Relaxed structures: Cmcm Nb2B3(111) on Fm-3m TiC(100)

2 cells of Nb2B3(111) on 9 of TiC(100), with [10-1] along [001]; the film is strained by −0.7% and −4.8% in the plane and +0.7% along its normal. The learned potential PET-MAD placed the film on the substrate, for up to three pairs of terminations. DFT then relaxed up to 6 Å on each side of the interface, with the rest of the substrate held and the rest of the film rigid, and the same atoms of each slab alone.

The interface (72 B, 54 C, 48 Nb and 54 Ti atoms), relaxed in r2SCAN+rVV10:
228
Lattice="3.0589 3.0589 0 -15.2945 12.2356 0 0 0 38.4" pbc="T T F"
C -3.06 3.059 6.538
C -0.001 3.059 6.538
C 3.058 3.059 6.538
C -6.119 6.118 6.538
C -3.06 6.118 6.538
C -9.178 9.177 6.538
C -6.119 9.177 6.538
C -12.237 12.236 6.538
C -9.178 12.236 6.538
Ti -1.531 1.53 6.638
Ti 1.528 1.53 6.638
Ti -4.59 4.589 6.638
Ti -1.531 4.589 6.638
Ti -7.649 7.648 6.638
Ti -4.59 7.648 6.638
Ti -10.708 10.707 6.638
Ti -7.649 10.707 6.638
Ti -10.708 13.766 6.638
Ti -0.001 0.002 8.727
C -1.531 1.529 8.711
C 1.528 1.529 8.711
Ti -3.06 3.061 8.727
Ti -0.001 3.061 8.727
C -4.59 4.588 8.711
C -1.531 4.588 8.711
Ti -6.119 6.12 8.727
Ti -3.06 6.12 8.727
C -7.649 7.647 8.711
C -4.59 7.647 8.711
Ti -9.178 9.178 8.727
Ti -6.119 9.178 8.727
C -10.708 10.706 8.711
C -7.649 10.706 8.711
Ti -12.237 12.237 8.727
Ti -9.178 12.237 8.727
C -10.708 13.764 8.711
Ti -1.53 1.532 10.872
Ti 1.528 1.532 10.872
C -3.059 3.058 10.864
C 0 3.058 10.864
C 3.059 3.058 10.864
Ti -4.589 4.591 10.872
Ti -1.531 4.591 10.872
C -6.118 6.117 10.864
C -3.059 6.117 10.864
Ti -7.648 7.649 10.872
Ti -4.589 7.65 10.872
C -9.177 9.176 10.864
C -6.118 9.176 10.864
Ti -10.707 10.708 10.872
Ti -7.648 10.708 10.872
C -12.236 12.235 10.864
C -9.177 12.235 10.864
Ti -10.707 13.767 10.872
C 1.503 1.52 13.046
Ti -0.001 3.047 13.022
Ti 3.035 3.049 13.019
Ti -3.054 3.067 13.006
C -4.579 4.598 13.038
Ti -6.113 6.133 13.031
Ti -3.062 6.137 13.005
C -7.637 7.653 13.033
C -4.581 7.658 13.031
Ti -9.174 9.175 13.013
Ti -6.104 9.18 13.024
C -10.719 10.704 13.006
C -7.643 10.714 13.02
Ti -12.268 12.227 13.015
Ti -9.186 12.229 13.007
C -10.736 13.758 13.049
C -1.536 1.522 13.061
C -1.522 4.593 13.051
Ti -1.546 1.519 15.149
Ti -4.559 4.613 15.144
Ti -1.509 4.602 15.096
C -3.033 6.136 15.142
Ti -10.734 10.707 15.132
Ti -7.619 10.695 15.129
C -9.205 12.238 15.136
Ti -10.765 13.717 15.118
Ti 1.461 1.495 15.193
C 3.001 3.021 15.219
C -6.105 6.149 15.213
Ti -7.622 7.662 15.18
Ti -4.6 7.706 15.18
C -9.151 9.183 15.184
C -6.101 9.197 15.201
C -12.305 12.205 15.213
C -3.035 3.061 15.254
C -0.03 3.072 15.265
Ti -3.086 6.25 17.124
Ti -9.148 9.207 17.243
C -10.69 10.71 17.234
Ti -9.084 12.178 17.182
Ti 2.929 2.939 17.273
Ti -2.932 3.075 17.321
Ti -6.078 6.163 17.324
C -7.609 10.764 17.265
Ti -12.458 12.146 17.277
Ti -0.006 3.077 17.392
C -7.618 7.69 17.449
C -4.574 7.697 17.386
Ti -6.112 9.248 17.363
C 1.403 1.441 17.464
C -4.553 4.615 17.469
C -10.897 13.609 17.721
C -1.468 1.46 17.813
C -1.428 4.734 18.011
B -2.324 7.287 18.98
B -9.94 13.399 19.009
B -1.176 5.87 19.219
B 1.393 3.621 19.291
Nb -3.308 4.988 19.346
Nb -10.839 11.106 19.309
B -8.809 12.081 19.437
Nb 0.44 1.416 19.599
Nb -7.373 7.516 19.621
Nb -4.53 7.732 19.691
B -6.303 9.495 19.754
Nb -12.059 13.84 19.871
B -5.545 5.681 19.986
B -13.027 11.788 20.052
B -2.917 3.029 20.407
B -10.554 9.183 20.468
B -1.667 1.834 20.595
Nb -0.786 3.97 20.588
B -9.351 7.947 20.638
Nb -8.444 10.102 20.694
B -4.209 5.843 21.276
B -11.801 11.951 21.323
Nb -2.034 6.697 21.412
B -2.946 4.507 21.544
Nb -9.664 12.845 21.479
B -10.575 10.65 21.598
B -0.372 1.977 21.852
B -8.054 8.075 21.931
Nb 1.676 2.989 21.95
Nb -5.987 9.074 22.022
Nb -6.279 6.292 22.181
Nb -13.896 12.433 22.193
B -4.219 7.295 22.282
B -11.848 13.439 22.298
B -1.671 4.727 22.738
Nb -2.571 2.562 22.829
B -9.312 10.851 22.777
B -0.41 3.455 22.931
Nb -10.213 8.685 22.876
B -8.06 9.572 22.97
B -2.914 7.45 23.553
B -10.559 13.589 23.569
Nb -3.813 5.281 23.674
Nb -11.457 11.416 23.705
B -1.657 6.178 23.771
B -9.305 12.308 23.797
B 0.888 3.612 24.177
B -6.765 9.726 24.205
Nb -0.129 1.57 24.268
Nb -7.776 7.68 24.305
Nb -4.979 7.931 24.506
Nb -12.626 14.049 24.506
B -5.989 5.886 24.589
B -13.637 12.004 24.589
B -3.457 3.318 25.015
B -11.104 9.436 25.015
Nb -1.308 4.213 25.121
Nb -8.955 10.331 25.121
B -2.204 2.044 25.227
B -9.851 8.162 25.227
B -4.697 6.028 25.836
B -12.345 12.146 25.836
Nb -2.535 6.92 25.944
Nb -10.182 13.038 25.944
B -3.446 4.755 26.049
B -11.093 10.873 26.049
B -0.912 2.187 26.474
B -8.559 8.305 26.474
Nb 1.136 3.201 26.559
Nb -6.511 9.319 26.559
Nb -6.776 6.502 26.776
Nb -14.423 12.62 26.776
B -4.729 7.508 26.861
B -12.376 13.626 26.861
B -2.196 4.945 27.276
B -9.843 11.063 27.276
Nb -3.103 2.79 27.375
Nb -10.75 8.907 27.375
B -0.94 3.674 27.489
B -8.587 9.792 27.489
B -3.442 7.661 28.118
B -11.089 13.779 28.118
Nb -4.336 5.491 28.223
Nb -11.983 11.609 28.223
B -2.189 6.392 28.316
B -9.836 12.509 28.316
Nb -0.645 1.769 28.841
B 0.357 3.822 28.751
Nb -8.293 7.887 28.841
B -7.291 9.94 28.751
Nb -5.518 8.153 29.028
Nb -13.165 14.271 29.028
B -6.517 6.1 29.156
B -14.165 12.218 29.156
B -3.975 3.533 29.538
B -11.623 9.651 29.538
Nb -1.831 4.418 29.603
Nb -9.478 10.536 29.603
B -2.715 2.253 29.756
B -10.362 8.371 29.756
Nb -3.057 7.11 30.43
Nb -10.704 13.227 30.43
B -5.244 6.237 30.505
B -12.891 12.354 30.505
B -4.005 4.992 30.719
B -11.652 11.11 30.719
Nb 0.625 3.411 31.055
Nb -7.022 9.529 31.055
B -1.421 2.393 31.152
B -9.068 8.51 31.152
Nb 0.362 0.595 31.333
Nb -7.286 6.713 31.333
B -5.244 7.766 31.341
B -12.891 13.884 31.341
Nb -3.611 2.981 31.75
Nb -11.258 9.099 31.75
B -2.653 5.142 31.754
B -10.3 11.26 31.754
B -1.464 3.944 31.937
B -9.111 10.062 31.937

The strained slab of Cmcm Nb2B3(111) alone (72 B and 48 Nb atoms), relaxed in r2SCAN+rVV10:
120
Lattice="3.0589 3.0589 0 -15.2945 12.2356 0 0 0 25.92" pbc="T T F"
B -2.434 7.175 6.519
B -10.081 13.293 6.519
Nb -3.357 5.075 6.715
B -1.246 5.98 6.693
Nb -11.004 11.192 6.715
B -8.893 12.098 6.693
B 1.346 3.353 7.142
B -6.301 9.471 7.142
Nb 0.348 1.342 7.159
B -5.547 5.683 7.206
Nb -7.299 7.46 7.159
B -13.194 11.801 7.206
Nb -4.535 7.716 7.423
Nb -12.183 13.834 7.423
B -2.94 3.062 7.692
B -10.587 9.18 7.692
B -1.726 1.836 7.956
Nb -0.834 4.012 8.024
B -9.373 7.954 7.956
Nb -8.481 10.13 8.024
B -4.238 5.809 8.715
B -11.885 11.927 8.715
B -2.983 4.528 8.926
Nb -2.064 6.707 8.869
B -10.631 10.646 8.926
Nb -9.711 12.825 8.869
B -0.441 1.977 9.311
B -8.088 8.095 9.311
Nb 1.625 2.979 9.453
Nb -6.022 9.097 9.453
Nb -6.304 6.301 9.642
Nb -13.951 12.419 9.642
B -4.242 7.294 9.742
B -11.89 13.412 9.742
B -1.702 4.734 10.15
B -9.349 10.852 10.15
Nb -2.607 2.578 10.27
Nb -10.254 8.695 10.27
B -0.456 3.467 10.36
B -8.104 9.585 10.36
B -2.945 7.453 11
B -10.593 13.571 11
Nb -3.842 5.283 11.1
Nb -11.489 11.401 11.1
B -1.694 6.18 11.21
B -9.341 12.297 11.21
B 0.838 3.618 11.623
B -6.809 9.736 11.623
Nb -0.163 1.566 11.712
Nb -7.81 7.684 11.712
Nb -5.017 7.931 11.934
Nb -12.665 14.048 11.934
B -6.028 5.886 12.018
B -13.675 12.004 12.018
B -3.496 3.318 12.443
B -11.143 9.436 12.443
Nb -1.346 4.213 12.549
Nb -8.993 10.331 12.549
B -2.243 2.044 12.655
B -9.89 8.162 12.655
B -4.736 6.028 13.265
B -12.383 12.145 13.265
Nb -2.573 6.92 13.373
Nb -10.221 13.038 13.373
B -3.485 4.755 13.477
B -11.132 10.873 13.477
B -0.951 2.187 13.902
B -8.598 8.305 13.902
Nb 1.097 3.201 13.988
Nb -6.55 9.319 13.988
Nb -6.815 6.502 14.205
Nb -14.462 12.62 14.205
B -4.768 7.508 14.289
B -12.415 13.626 14.289
B -2.235 4.945 14.704
B -9.882 11.062 14.704
Nb -3.142 2.789 14.804
Nb -10.789 8.907 14.804
B -0.979 3.674 14.917
B -8.626 9.792 14.917
B -3.48 7.661 15.547
B -11.128 13.779 15.547
Nb -4.374 5.491 15.651
B -2.227 6.392 15.744
Nb -12.022 11.608 15.651
B -9.874 12.509 15.744
B 0.318 3.822 16.18
B -7.329 9.94 16.18
Nb -0.684 1.769 16.27
Nb -8.331 7.886 16.27
Nb -5.556 8.153 16.456
Nb -13.204 14.271 16.456
B -6.556 6.1 16.584
B -14.203 12.218 16.584
B -4.014 3.533 16.966
Nb -1.869 4.418 17.031
B -11.661 9.65 16.966
Nb -9.517 10.536 17.031
B -2.754 2.253 17.185
B -10.401 8.371 17.185
B -5.283 6.236 17.933
Nb -3.096 7.11 17.858
B -12.93 12.354 17.933
Nb -10.743 13.227 17.858
B -4.044 4.992 18.148
B -11.691 11.11 18.148
Nb 0.587 3.411 18.483
Nb -7.061 9.528 18.483
B -1.459 2.392 18.58
B -9.107 8.51 18.58
Nb 0.323 0.595 18.762
Nb -7.324 6.713 18.762
B -5.282 7.766 18.77
B -12.93 13.883 18.77
Nb -3.649 2.981 19.178
B -2.691 5.142 19.183
Nb -11.297 9.099 19.178
B -10.339 11.26 19.183
B -1.502 3.944 19.365
B -9.15 10.062 19.365

The interface (72 B, 54 C, 48 Nb and 54 Ti atoms), relaxed in r2SCAN+rVV10:
228
Lattice="3.0589 3.0589 0 -15.2945 12.2356 0 0 0 40.32" pbc="T T F"
C -3.06 3.059 7.343
C -0.001 3.059 7.343
C 3.058 3.059 7.343
C -6.119 6.118 7.343
C -3.06 6.118 7.343
C -9.178 9.177 7.343
C -6.119 9.177 7.343
C -12.237 12.236 7.343
C -9.178 12.236 7.343
Ti -1.531 1.53 7.444
Ti 1.528 1.53 7.444
Ti -4.59 4.589 7.444
Ti -1.531 4.589 7.444
Ti -7.649 7.648 7.444
Ti -4.59 7.648 7.444
Ti -10.708 10.707 7.444
Ti -7.649 10.707 7.444
Ti -10.708 13.766 7.444
Ti -0.001 0.002 9.533
C -1.531 1.529 9.517
C 1.528 1.529 9.517
Ti -3.06 3.061 9.533
Ti -0.001 3.061 9.533
C -4.59 4.588 9.517
C -1.531 4.588 9.517
Ti -6.119 6.12 9.533
Ti -3.06 6.12 9.533
C -7.649 7.647 9.517
C -4.59 7.647 9.517
Ti -9.178 9.178 9.533
Ti -6.119 9.178 9.533
C -10.708 10.706 9.517
C -7.649 10.706 9.517
Ti -12.237 12.237 9.533
Ti -9.178 12.237 9.533
C -10.708 13.764 9.517
Ti -1.53 1.532 11.678
Ti 1.528 1.532 11.678
C -3.059 3.058 11.67
C 0 3.058 11.67
C 3.059 3.058 11.67
Ti -4.589 4.591 11.678
Ti -1.531 4.591 11.678
C -6.118 6.117 11.67
C -3.059 6.117 11.67
Ti -7.648 7.649 11.678
Ti -4.589 7.65 11.678
C -9.177 9.176 11.67
C -6.118 9.176 11.67
Ti -10.707 10.708 11.678
Ti -7.648 10.708 11.678
C -12.236 12.235 11.67
C -9.177 12.235 11.67
Ti -10.707 13.767 11.678
C 1.519 1.534 13.802
Ti -3.059 3.056 13.838
Ti -0.017 3.064 13.823
Ti 3.053 3.059 13.802
Ti -6.12 6.123 13.812
Ti -3.051 6.117 13.827
C -7.646 7.648 13.85
C -4.583 7.649 13.847
Ti -9.18 9.185 13.835
Ti -6.12 9.182 13.817
C -10.696 10.705 13.834
Ti -12.232 12.234 13.817
Ti -9.172 12.234 13.825
C -10.703 13.762 13.819
C -1.545 1.537 13.862
C -4.581 4.586 13.871
C -1.535 4.592 13.859
C -7.648 10.711 13.85
Ti -1.564 1.53 15.948
Ti 1.52 1.521 15.914
C 3.043 3.063 15.916
Ti -4.567 4.582 15.914
Ti -7.672 7.674 15.946
Ti -10.69 13.755 15.931
C -0.029 3.063 16.026
Ti -1.538 4.594 16.032
C -6.1 6.113 15.972
Ti -4.562 7.638 15.967
C -9.175 9.186 16.046
C -6.131 9.195 15.962
Ti -10.694 10.706 15.979
Ti -7.659 10.73 15.982
C -12.227 12.231 15.96
C -9.162 12.241 16.024
C -3.07 3.066 16.096
C -3.051 6.116 16.083
Ti -12.225 15.269 17.913
C 1.515 1.532 18.024
Ti -6.102 6.135 17.967
Ti -6.176 9.252 17.972
Ti -0.063 3.021 18.082
C -10.672 10.733 18.131
Ti -12.197 12.22 18.05
Ti -9.173 12.268 18.12
C -10.708 13.775 18.133
Ti -2.995 6.083 18.214
Ti -9.224 9.252 18.225
Ti -3.048 3.034 18.284
C -1.52 4.593 18.275
C -7.618 7.591 18.347
C -4.602 7.688 18.292
C -7.666 10.739 18.341
C -1.569 1.423 18.462
C -4.553 4.675 18.937
B -8.15 6.925 19.822
B -0.682 0.788 19.881
Nb 1.522 1.578 20.107
Nb -6.123 7.788 20.144
B -4.397 5.807 20.166
Nb -3.427 7.926 20.298
Nb -11.005 14.095 20.25
B -12.07 12.07 20.462
Nb -7.382 10.505 20.66
B -1.863 3.382 20.77
B -9.527 9.544 20.783
B -0.593 2.204 20.906
Nb 0.298 4.322 20.912
B -8.279 8.339 20.941
B -3.079 6.029 21.47
B -10.711 12.221 21.517
Nb -3.997 3.897 21.689
B -1.848 4.823 21.662
Nb -11.639 10.081 21.744
B -9.477 10.998 21.653
B 0.672 2.306 22.228
B -6.978 8.48 22.196
Nb 2.74 3.297 22.311
Nb -7.973 6.386 22.259
Nb -5.177 6.558 22.485
B -3.119 7.536 22.594
Nb -12.832 12.732 22.569
B -10.761 13.698 22.632
B -0.605 5.023 23.019
B -8.24 11.154 22.995
Nb -9.137 9.006 23.118
Nb -1.497 2.879 23.154
B 0.66 3.779 23.24
B -6.984 9.917 23.211
B -4.893 4.67 23.831
Nb -2.739 5.57 23.946
B -12.526 10.808 23.854
B -3.638 3.41 24.046
B -11.272 9.539 24.045
Nb -10.365 11.702 23.955
B 1.963 3.924 24.487
B -5.686 10.041 24.478
Nb 0.954 1.874 24.581
Nb -6.691 7.985 24.554
Nb -3.909 8.228 24.774
Nb -11.544 14.353 24.812
B -4.917 6.17 24.869
B -12.553 12.29 24.892
B -2.382 3.61 25.301
B -10.023 9.732 25.298
Nb -0.227 4.519 25.415
Nb -7.872 10.634 25.401
B -1.121 2.346 25.516
B -8.768 8.464 25.516
B -3.614 6.33 26.125
B -11.262 12.448 26.125
Nb -4.511 4.164 26.233
Nb -12.158 10.282 26.233
B -2.363 5.057 26.338
B -10.01 11.175 26.338
B 0.171 2.489 26.763
Nb 2.219 3.504 26.848
B -7.476 8.607 26.763
Nb -5.428 9.621 26.848
Nb -5.693 6.804 27.065
B -3.645 7.819 27.148
Nb -13.34 12.922 27.065
B -11.292 13.937 27.148
B -1.112 5.25 27.574
B -8.76 11.368 27.574
Nb -2.022 3.087 27.68
Nb -9.669 9.205 27.68
B 0.141 3.978 27.791
B -7.507 10.095 27.791
B -5.416 4.903 28.39
B -13.063 11.02 28.39
Nb -3.249 5.791 28.487
Nb -10.896 11.909 28.487
B -4.161 3.633 28.594
B -11.808 9.751 28.594
Nb 0.43 2.076 29.132
B 1.439 4.123 29.052
Nb -7.217 8.194 29.132
B -6.208 10.241 29.052
Nb -4.434 8.448 29.343
Nb -12.081 14.566 29.343
B -5.45 6.39 29.438
B -13.097 12.508 29.438
B -2.901 3.816 29.838
B -10.549 9.934 29.838
Nb -0.754 4.722 29.922
Nb -8.401 10.84 29.922
B -1.636 2.548 30.058
B -9.283 8.666 30.058
Nb -5.037 4.362 30.715
B -4.147 6.549 30.656
Nb -12.684 10.48 30.715
B -11.794 12.667 30.656
B -2.875 5.281 30.85
B -10.522 11.399 30.85
B -0.36 2.697 31.433
Nb 1.686 3.717 31.371
B -8.008 8.815 31.433
Nb -5.961 9.834 31.371
Nb -6.207 7.005 31.595
Nb -13.854 13.123 31.595
B -4.188 8.042 31.808
B -11.836 14.16 31.808
Nb -2.562 3.317 32.099
Nb -10.209 9.434 32.099
B -0.357 4.22 32.253
B -8.004 10.338 32.253
B -1.585 5.402 32.352
B -9.233 11.52 32.352
B -5.853 5.088 32.85
Nb -3.746 5.988 32.865
B -13.5 11.206 32.85
Nb -11.393 12.106 32.865
B -4.662 3.899 33.063
B -12.309 10.017 33.063

The strained slab of Cmcm Nb2B3(111) alone (72 B and 48 Nb atoms), relaxed in r2SCAN+rVV10:
120
Lattice="3.0589 3.0589 0 -15.2945 12.2356 0 0 0 26.88" pbc="T T F"
B -0.639 0.595 6.892
Nb 1.454 1.625 6.944
B -8.286 6.713 6.892
Nb -6.193 7.742 6.944
Nb -3.429 8.035 7.162
Nb -11.076 14.153 7.162
B -4.471 5.944 7.271
B -12.118 12.062 7.271
B -0.661 2.176 7.622
B -8.309 8.294 7.622
B -1.899 3.364 7.71
B -9.546 9.482 7.71
Nb 0.293 4.272 7.856
Nb -7.354 10.39 7.856
B -3.085 6.102 8.316
B -10.732 12.22 8.316
B -1.854 4.86 8.511
B -9.501 10.978 8.511
Nb -4.007 3.957 8.606
Nb -11.655 10.075 8.606
B 0.66 2.273 9.097
B -6.988 8.391 9.097
Nb 2.736 3.27 9.212
Nb -4.912 9.388 9.212
Nb -5.213 6.617 9.424
Nb -12.86 12.735 9.424
B -3.143 7.583 9.475
B -10.79 13.701 9.475
B -0.623 5.033 9.916
B -8.27 11.151 9.916
Nb -1.505 2.879 10.051
B 0.645 3.771 10.132
Nb -9.152 8.997 10.051
B -7.002 9.889 10.132
B -4.901 4.694 10.726
B -12.548 10.812 10.726
Nb -2.744 5.595 10.844
Nb -10.391 11.712 10.844
B -3.646 3.425 10.94
B -11.294 9.543 10.94
B 1.942 3.923 11.392
B -5.705 10.041 11.392
Nb 0.938 1.874 11.476
Nb -6.709 7.991 11.476
Nb -3.912 8.235 11.693
Nb -11.56 14.353 11.693
B -4.928 6.18 11.776
B -12.575 12.298 11.776
B -2.394 3.618 12.193
B -10.042 9.736 12.193
Nb -0.241 4.526 12.32
Nb -7.889 10.643 12.32
B -1.136 2.353 12.416
B -8.784 8.471 12.416
B -3.63 6.337 13.026
B -11.277 12.454 13.026
Nb -4.526 4.17 13.134
Nb -12.173 10.288 13.134
B -2.378 5.064 13.239
B -10.026 11.181 13.239
B 0.156 2.496 13.664
Nb 2.203 3.51 13.749
B -7.492 8.614 13.664
Nb -5.444 9.628 13.749
Nb -5.709 6.811 13.966
B -3.661 7.825 14.049
Nb -13.356 12.928 13.966
B -11.308 13.943 14.049
B -1.128 5.257 14.475
B -8.775 11.375 14.475
Nb -2.038 3.093 14.581
Nb -9.685 9.211 14.581
B 0.125 3.984 14.692
B -7.522 10.102 14.692
B -5.431 4.909 15.291
B -13.079 11.027 15.291
Nb -3.265 5.797 15.388
Nb -10.912 11.915 15.388
B -4.177 3.639 15.495
B -11.824 9.757 15.495
Nb 0.415 2.083 16.033
B 1.424 4.129 15.953
Nb -7.233 8.2 16.033
B -6.224 10.247 15.953
Nb -4.45 8.454 16.244
Nb -12.097 14.572 16.244
B -5.465 6.397 16.338
B -13.112 12.514 16.338
B -2.917 3.823 16.739
B -10.564 9.941 16.739
Nb -0.769 4.728 16.822
Nb -8.417 10.846 16.822
B -1.652 2.555 16.958
B -9.299 8.672 16.958
Nb -5.052 4.368 17.616
B -4.162 6.556 17.557
Nb -12.7 10.486 17.616
B -11.809 12.673 17.557
B -2.89 5.288 17.75
B -10.538 11.405 17.75
B -0.376 2.704 18.334
Nb 1.671 3.723 18.272
B -8.023 8.821 18.334
Nb -5.977 9.841 18.272
Nb -6.222 7.011 18.496
Nb -13.869 13.129 18.496
B -4.204 8.049 18.709
B -11.851 14.166 18.709
Nb -2.578 3.323 19
Nb -10.225 9.441 19
B -0.372 4.227 19.154
B -8.02 10.345 19.154
B -1.601 5.409 19.252
B -9.248 11.526 19.252
B -5.869 5.094 19.751
Nb -3.762 5.995 19.766
B -13.516 11.212 19.751
Nb -11.409 12.113 19.766
B -4.678 3.905 19.964
B -12.325 10.023 19.964

The interface (72 B, 54 C, 48 Nb and 54 Ti atoms), relaxed in r2SCAN+rVV10:
228
Lattice="3.0589 3.0589 0 -15.2945 12.2356 0 0 0 38.4" pbc="T T F"
C -3.06 3.059 6.558
C -0.001 3.059 6.558
C 3.058 3.059 6.558
C -6.119 6.118 6.558
C -3.06 6.118 6.558
C -9.178 9.177 6.558
C -6.119 9.177 6.558
C -12.237 12.236 6.558
C -9.178 12.236 6.558
Ti -1.531 1.53 6.658
Ti 1.528 1.53 6.658
Ti -4.59 4.589 6.658
Ti -1.531 4.589 6.658
Ti -7.649 7.648 6.658
Ti -4.59 7.648 6.658
Ti -10.708 10.707 6.658
Ti -7.649 10.707 6.658
Ti -10.708 13.766 6.658
Ti -0.001 0.002 8.747
C -1.531 1.529 8.731
C 1.528 1.529 8.731
Ti -3.06 3.061 8.747
Ti -0.001 3.061 8.747
C -4.59 4.588 8.731
C -1.531 4.588 8.731
Ti -6.119 6.12 8.747
Ti -3.06 6.12 8.747
C -7.649 7.647 8.731
C -4.59 7.647 8.731
Ti -9.178 9.178 8.747
Ti -6.119 9.178 8.747
C -10.708 10.706 8.731
C -7.649 10.706 8.731
Ti -12.237 12.237 8.747
Ti -9.178 12.237 8.747
C -10.708 13.764 8.731
Ti -1.53 1.532 10.892
Ti 1.528 1.532 10.892
C -3.059 3.058 10.884
C 0 3.058 10.884
C 3.059 3.058 10.884
Ti -4.589 4.591 10.892
Ti -1.531 4.591 10.892
C -6.118 6.117 10.884
C -3.059 6.117 10.884
Ti -7.648 7.649 10.892
Ti -4.589 7.65 10.892
C -9.177 9.176 10.884
C -6.118 9.176 10.884
Ti -10.707 10.708 10.892
Ti -7.648 10.708 10.892
C -12.236 12.235 10.884
C -9.177 12.235 10.884
Ti -10.707 13.767 10.892
Ti 0.004 0.006 13.045
C 1.529 1.541 13.046
Ti -3.066 3.054 13.035
Ti -0.006 3.058 13.027
C -4.594 4.576 13.012
Ti -6.135 6.114 13.021
Ti -3.066 6.105 13.017
Ti -6.134 9.194 13.044
Ti -9.151 12.244 13.041
Ti -12.234 12.256 13.013
C -10.696 13.78 13.045
C -1.535 1.529 13.081
C -1.534 4.573 13.058
C -4.606 7.645 13.052
C -7.663 7.658 13.079
Ti -9.167 9.184 13.054
C -10.683 10.713 13.082
C -7.639 10.716 13.079
Ti -1.545 1.526 15.139
Ti -4.6 4.558 15.123
C -3.074 6.099 15.123
Ti -4.638 7.629 15.13
Ti -10.656 10.732 15.132
C -12.203 12.264 15.12
Ti -10.662 13.789 15.146
C -0.024 0.046 15.22
Ti 1.48 1.598 15.198
Ti -1.511 4.532 15.188
C -6.164 6.117 15.173
Ti -7.669 7.662 15.168
C -6.131 9.184 15.245
C -3.047 3.01 15.253
C -0.019 3.062 15.291
C -9.165 9.209 15.331
Ti -7.633 10.731 15.253
C -9.129 12.26 15.275
Ti -3.002 6.064 17.127
Ti -12.263 12.388 17.058
C -4.568 4.572 17.167
Ti -6.25 6.055 17.18
C 1.515 1.602 17.349
Ti -6.156 9.221 17.322
Ti -15.253 12.272 17.346
Ti -3.1 3.027 17.383
C -1.567 4.521 17.442
Ti -8.976 12.242 17.399
C -10.699 13.839 17.37
Ti -0.081 3.046 17.491
Ti -9.087 9.183 17.501
C -4.709 7.525 17.556
C -7.572 10.727 17.594
C -7.622 7.623 17.734
C -1.6 1.453 18.015
C -10.601 10.875 18.001
B -3.815 7.379 18.871
B -11.549 13.497 18.864
B -10.448 12.119 19.091
Nb -4.744 5.133 19.182
Nb -12.564 11.218 19.229
B -0.651 1.067 19.345
B -2.699 6.136 19.321
B -8.116 7.035 19.264
Nb 1.594 1.709 19.693
Nb -5.983 7.844 19.722
B -14.732 11.902 19.808
B -6.899 5.748 19.863
Nb -7.269 10.53 20.136
Nb -2.317 4.181 20.346
B -1.29 6.218 20.255
Nb -10.086 10.21 20.306
B -9.079 12.26 20.251
Nb 0.433 4.457 20.428
B -0.559 2.396 20.531
B -8.251 8.446 20.464
B -5.702 5.94 21.145
B -13.427 12.052 21.137
Nb -11.25 12.916 21.25
Nb -3.549 6.853 21.303
B -4.421 4.648 21.401
B -12.139 10.71 21.371
B 0.698 2.531 21.822
B -6.959 8.674 21.768
Nb -0.226 0.358 21.994
Nb -7.861 6.497 21.978
B -5.709 7.399 22.11
B -13.37 13.489 22.125
B -10.817 10.892 22.519
B -3.13 4.808 22.55
Nb -1.084 5.805 22.633
Nb -8.759 11.88 22.613
Nb -9.027 9.091 22.738
Nb -1.361 2.992 22.796
B -6.988 10.114 22.844
B 0.668 4.009 22.867
B -4.457 7.581 23.368
B -12.11 13.669 23.36
Nb -5.348 5.415 23.495
Nb -13.008 11.503 23.484
B -3.185 6.301 23.588
B -10.844 12.396 23.567
B -1.102 1.097 24.148
B -8.752 7.221 24.137
Nb 1.055 1.992 24.266
Nb -6.595 8.123 24.258
B -4.442 9.024 24.369
B -12.086 15.128 24.367
B -1.892 6.435 24.802
B -9.54 12.553 24.802
Nb -2.903 4.39 24.887
Nb -10.55 10.508 24.887
Nb -0.109 4.632 25.104
Nb -7.756 10.75 25.104
B -1.12 2.587 25.187
B -8.767 8.705 25.187
B -6.235 6.137 25.613
B -13.882 12.255 25.613
Nb -4.085 7.032 25.719
Nb -11.733 13.15 25.719
B -4.982 4.863 25.825
B -12.629 10.981 25.825
B 0.172 2.729 26.434
B -7.475 8.847 26.434
Nb 2.335 3.622 26.542
Nb -5.312 9.739 26.542
B 1.424 1.456 26.647
B -6.224 7.574 26.647
B -3.693 5.015 27.07
B -11.341 11.132 27.07
Nb -1.643 6.019 27.155
Nb -9.29 12.137 27.155
Nb -1.909 3.207 27.368
Nb -9.556 9.325 27.368
B 0.143 4.209 27.458
B -7.505 10.327 27.458
B -4.972 7.765 27.891
B -12.619 13.883 27.891
Nb -5.881 5.61 27.998
Nb -13.528 11.728 27.998
B -3.718 6.497 28.109
B -11.365 12.615 28.109
B -1.621 1.306 28.712
B -9.269 7.424 28.712
Nb 0.54 2.194 28.79
Nb -7.108 8.312 28.79
B 2.703 3.105 28.911
B -4.945 9.222 28.911
Nb -3.414 4.582 29.416
B -2.415 6.662 29.36
Nb -11.061 10.7 29.416
B -10.062 12.78 29.36
Nb -0.646 4.861 29.623
Nb -8.293 10.979 29.623
B -1.638 2.807 29.74
B -9.285 8.925 29.74
Nb -4.619 7.247 30.203
Nb -12.267 13.365 30.203
B -6.77 6.339 30.309
B -14.417 12.457 30.309
B -5.534 5.085 30.508
B -13.181 11.202 30.508
Nb 1.791 3.84 30.964
Nb -5.857 9.958 30.964
B 0.925 1.712 31.126
B -6.722 7.83 31.126
B -0.326 2.901 31.181
B -7.973 9.019 31.181
B -4.151 5.22 31.561
B -11.798 11.337 31.561
Nb -2.14 6.234 31.682
Nb -9.787 12.352 31.682
Nb -2.415 3.448 31.894
B -0.362 4.481 31.932
Nb -10.063 9.566 31.894
B -8.009 10.599 31.932
